Relaxed surfaces of FeTa2S6 (P-31m)

Miller indices refer to the conventional cell with roughly a = 5.8 Å, c = 5.8 Å. A slab's termination, or an adsorbate's site, needn't be the most stable one. Unless it was free, the lattice is the bulk crystal's, which may come from another functional.

A (0001) slab (2 Fe, 12 S and 4 Ta atoms), relaxed in r2SCAN+rVV10 with the first 6 atoms held:
18
Lattice="5.9489 0 0 -2.9745 5.1519 0 0 0 23.5796" pbc="T T F"
S 3.945 0 10.338
S 1.002 1.735 10.338
S -1.973 3.417 10.338
S 2.004 0 13.242
S -1.002 1.735 13.242
S 1.973 3.417 13.242
S 1.999 0 7.451
S -1 1.732 7.451
S 1.975 3.42 7.451
Fe 0 0 8.895
Ta 2.974 1.717 8.896
Ta 0 3.435 8.896
Fe 0 0 14.685
Ta 2.974 1.717 14.684
Ta 0 3.435 14.684
S 3.95 0 16.129
S 1 1.732 16.129
S -1.975 3.42 16.129
